Relaxed structures from a DFT study of the reaction AsH3(g) + CH3* → AsH2* + CH4(g) (exchange with a surface group; the molecule's H atom bonds to the surface group's C atom, and the rest of the molecule stays on the surface) at a surface Ga atom on otherwise clean GaAs(110)

They can include metastable forms and reference structures, such as a clean host or a free molecule. Learned potentials proposed many of the starting structures, and made any amorphous part.

A slab (As31CGa30H19), relaxed in r2SCAN+rVV10 with the first 24 atoms held:
81
Lattice="11.9806 0 0 0 11.2954 0 0 0 25" pbc="T T F"
H 0 0.529 6.033
H 3.994 0.529 6.033
H 7.987 0.529 6.033
H 1.997 3.73 6
H 5.99 3.73 6
H 9.984 3.73 6
H 0 6.176 6.033
H 3.994 6.176 6.033
H 7.987 6.176 6.033
H 1.997 9.378 6
H 5.99 9.378 6
H 9.984 9.378 6
As 0 1.412 7.282
As 3.994 1.412 7.282
As 7.987 1.412 7.282
Ga 1.997 2.824 7.282
Ga 5.99 2.824 7.282
Ga 9.984 2.824 7.282
As 0 7.06 7.282
As 3.994 7.06 7.282
As 7.987 7.06 7.282
Ga 1.997 8.472 7.282
Ga 5.99 8.472 7.282
Ga 9.984 8.472 7.282
Ga 4 5.569 9.241
Ga 7.981 5.568 9.238
Ga 11.979 5.568 9.235
Ga 3.996 11.216 9.23
Ga 7.986 11.226 9.244
Ga 11.979 11.222 9.244
As 1.998 4.161 9.291
As 5.991 4.151 9.306
As 9.982 4.16 9.295
As 1.996 9.807 9.293
As 5.993 9.807 9.294
As 9.981 9.812 9.289
As 4 1.335 11.231
As 7.989 1.324 11.266
As 11.976 1.324 11.266
Ga 1.991 2.739 11.259
Ga 9.98 2.748 11.273
Ga 6.004 2.754 11.305
As 3.997 6.953 11.274
As 7.991 6.953 11.265
As 11.97 6.962 11.255
Ga 1.995 8.369 11.252
Ga 5.997 8.374 11.256
Ga 9.977 8.386 11.252
As 1.998 4.182 13.234
As 1.98 9.826 13.234
As 6.011 9.83 13.241
As 9.969 9.829 13.235
Ga 3.995 11.196 13.214
As 6.002 4.113 13.326
As 9.977 4.156 13.291
Ga 4.035 5.569 13.336
Ga 7.961 5.573 13.322
Ga 11.975 5.585 13.307
Ga 11.963 11.246 13.319
Ga 7.986 11.289 13.345
Ga 2 8 14.792
Ga 6.019 8.005 14.807
Ga 9.98 8.004 14.799
Ga 9.953 2.306 14.866
Ga 1.842 2.542 15
As 4.03 1.43 15.12
Ga 6.177 2.76 15.391
As 7.984 1.113 15.507
As 11.952 1.106 15.491
As 0.006 6.814 15.46
As 4.004 6.847 15.466
As 8 6.806 15.479
H 3.87 0.476 16.284
H 5.155 4.513 16.979
C 5.96 3.781 17.066
As 1.873 3.891 17.238
H 6.881 4.317 17.302
H 2.573 5.199 17.475
H 5.739 3.088 17.881
H 0.543 4.193 17.863
H 2.469 3.098 18.372

A slab (As31CGa30H19), relaxed in r2SCAN+rVV10 with the first 24 atoms held:
81
Lattice="11.9806 0 0 0 11.2954 0 0 0 25" pbc="T T F"
H 0 0.529 6.033
H 3.994 0.529 6.033
H 7.987 0.529 6.033
H 1.997 3.73 6
H 5.99 3.73 6
H 9.984 3.73 6
H 0 6.176 6.033
H 3.994 6.176 6.033
H 7.987 6.176 6.033
H 1.997 9.378 6
H 5.99 9.378 6
H 9.984 9.378 6
As 0 1.412 7.282
As 3.994 1.412 7.282
As 7.987 1.412 7.282
Ga 1.997 2.824 7.282
Ga 5.99 2.824 7.282
Ga 9.984 2.824 7.282
As 0 7.06 7.282
As 3.994 7.06 7.282
As 7.987 7.06 7.282
Ga 1.997 8.472 7.282
Ga 5.99 8.472 7.282
Ga 9.984 8.472 7.282
Ga -0.001 5.568 9.235
Ga 4 5.569 9.241
Ga 7.981 5.568 9.238
Ga 3.996 11.217 9.23
Ga 7.986 11.226 9.244
Ga 11.979 11.222 9.243
As 1.998 4.161 9.291
As 5.991 4.151 9.306
As 9.982 4.161 9.295
As 1.996 9.807 9.293
As 5.993 9.807 9.294
As 9.982 9.812 9.289
As 4 1.336 11.232
As 7.989 1.323 11.265
As 11.976 1.324 11.266
Ga 1.991 2.739 11.26
Ga 9.98 2.748 11.273
Ga 6.005 2.754 11.305
As 3.997 6.953 11.274
As 7.991 6.953 11.264
As 11.971 6.962 11.256
Ga 1.996 8.37 11.252
Ga 5.997 8.374 11.256
Ga 9.977 8.386 11.252
As 1.998 4.182 13.235
As 1.982 9.827 13.235
As 6.012 9.829 13.242
As 9.97 9.828 13.234
Ga 3.997 11.196 13.214
As 6.003 4.113 13.326
As 9.977 4.156 13.29
Ga 4.035 5.569 13.336
Ga 7.961 5.573 13.322
Ga 11.975 5.585 13.307
Ga 11.964 11.246 13.319
Ga 7.987 11.288 13.345
Ga 2.001 8 14.792
Ga 6.018 8.004 14.808
Ga 9.98 8.004 14.798
Ga 9.953 2.306 14.866
Ga 1.842 2.543 15
As 4.031 1.432 15.121
Ga 6.177 2.761 15.39
As 7.984 1.113 15.506
As 11.952 1.106 15.49
As 0.007 6.814 15.459
As 4.004 6.845 15.467
As 8.001 6.806 15.479
H 3.874 0.479 16.287
H 5.149 4.495 16.995
C 5.97 3.779 17.067
As 1.872 3.885 17.238
H 6.884 4.334 17.285
H 2.607 5.172 17.486
H 0.544 4.225 17.847
H 5.778 3.083 17.887
H 2.429 3.072 18.377

A slab (As31CGa30H19), relaxed in r2SCAN+rVV10 with the first 24 atoms held:
81
Lattice="11.9806 0 0 0 11.2954 0 0 0 25" pbc="T T F"
H 0 0.529 6.033
H 3.994 0.529 6.033
H 7.987 0.529 6.033
H 1.997 3.73 6
H 5.99 3.73 6
H 9.984 3.73 6
H 0 6.176 6.033
H 3.994 6.176 6.033
H 7.987 6.176 6.033
H 1.997 9.378 6
H 5.99 9.378 6
H 9.984 9.378 6
As 0 1.412 7.282
As 3.994 1.412 7.282
As 7.987 1.412 7.282
Ga 1.997 2.824 7.282
Ga 5.99 2.824 7.282
Ga 9.984 2.824 7.282
As 0 7.06 7.282
As 3.994 7.06 7.282
As 7.987 7.06 7.282
Ga 1.997 8.472 7.282
Ga 5.99 8.472 7.282
Ga 9.984 8.472 7.282
Ga 4.003 5.574 9.246
Ga 7.983 5.571 9.241
Ga 11.976 5.573 9.238
Ga 0 11.217 9.24
Ga 3.998 11.212 9.226
Ga 7.982 11.223 9.241
As 1.998 4.169 9.286
As 5.992 4.153 9.306
As 9.983 4.16 9.293
As 1.997 9.804 9.296
As 5.992 9.8 9.296
As 9.98 9.812 9.29
As 4.001 1.335 11.227
Ga 1.992 2.739 11.246
As 7.986 1.325 11.258
As 11.979 1.319 11.263
Ga 9.981 2.741 11.266
Ga 6.003 2.757 11.305
As 3.998 6.952 11.281
As 7.992 6.955 11.268
As 11.969 6.965 11.259
Ga 1.997 8.368 11.26
Ga 5.996 8.373 11.263
Ga 9.978 8.391 11.258
As 1.999 4.208 13.223
As 6.016 9.808 13.24
As 9.964 9.831 13.249
Ga 4.013 11.183 13.2
As 5.998 4.118 13.327
As 9.968 4.153 13.274
Ga 7.958 5.582 13.328
Ga 11.957 5.589 13.314
As 1.993 9.814 13.252
Ga 11.973 11.228 13.311
Ga 7.971 11.284 13.329
Ga 4.049 5.597 13.364
Ga 1.822 2.415 14.788
Ga 2.002 7.977 14.815
Ga 9.988 7.99 14.804
Ga 9.955 2.317 14.852
Ga 6.009 8.126 14.987
As 4.023 1.437 15.118
Ga 6.187 2.785 15.397
As 7.982 1.123 15.488
As 11.95 1.115 15.507
As 0.001 6.797 15.47
As 3.999 6.827 15.497
As 8.006 6.796 15.464
H 3.772 0.471 16.256
C 5.986 3.773 17.086
H 5.106 4.415 17.064
As 6.27 9.496 17.248
H 6.869 4.392 17.255
H 7.663 9.798 17.715
H 5.612 10.764 17.728
H 5.893 3.06 17.908
H 5.855 8.616 18.399

A slab (As31Ga30H15), relaxed in r2SCAN+rVV10 with the first 24 atoms held:
76
Lattice="11.9806 0 0 0 11.2954 0 0 0 25" pbc="T T F"
H 0 0.529 6.033
H 3.994 0.529 6.033
H 7.987 0.529 6.033
H 1.997 3.73 6
H 5.99 3.73 6
H 9.984 3.73 6
H 0 6.176 6.033
H 3.994 6.176 6.033
H 7.987 6.176 6.033
H 1.997 9.378 6
H 5.99 9.378 6
H 9.984 9.378 6
As 0 1.412 7.282
As 3.994 1.412 7.282
As 7.987 1.412 7.282
Ga 1.997 2.824 7.282
Ga 5.99 2.824 7.282
Ga 9.984 2.824 7.282
As 0 7.06 7.282
As 3.994 7.06 7.282
As 7.987 7.06 7.282
Ga 1.997 8.472 7.282
Ga 5.99 8.472 7.282
Ga 9.984 8.472 7.282
Ga 3.993 5.581 9.249
Ga 7.993 5.581 9.246
Ga 11.976 5.578 9.245
Ga 0.001 11.212 9.237
Ga 4.001 11.205 9.221
Ga 7.978 11.214 9.238
As 1.995 4.166 9.288
As 5.992 4.169 9.287
As 9.984 4.158 9.293
As 1.998 9.803 9.3
As 5.991 9.793 9.305
As 9.981 9.812 9.293
As 3.997 1.321 11.23
Ga 1.985 2.722 11.238
Ga 6.002 2.735 11.243
As 7.988 1.306 11.269
As 11.976 1.301 11.268
Ga 9.983 2.73 11.258
As 3.998 6.965 11.276
As 7.995 6.975 11.262
As 11.969 6.979 11.262
Ga 1.998 8.382 11.278
Ga 5.997 8.39 11.3
Ga 9.978 8.408 11.275
As 1.996 4.211 13.192
As 6.006 4.225 13.205
As 9.97 4.176 13.236
Ga 4.038 11.133 13.187
Ga 11.961 5.607 13.318
As 6.006 9.726 13.331
As 1.996 9.793 13.3
As 9.97 9.81 13.303
Ga 7.943 11.21 13.319
Ga 11.979 11.216 13.326
Ga 4.003 5.651 13.38
Ga 8 5.66 13.354
Ga 9.977 2.367 14.814
Ga 1.778 2.47 14.794
Ga 6.2 2.477 14.808
Ga 2.025 7.929 14.871
Ga 9.95 7.946 14.87
As 3.989 1.452 15.105
Ga 5.994 8.271 15.354
As 8.02 1.131 15.517
As 11.94 1.131 15.52
As 4.016 6.776 15.518
As 7.963 6.778 15.504
As 11.975 6.773 15.483
H 4.018 0.527 16.294
As 5.838 9.746 17.31
H 7.327 9.73 17.597
H 5.583 8.556 18.22
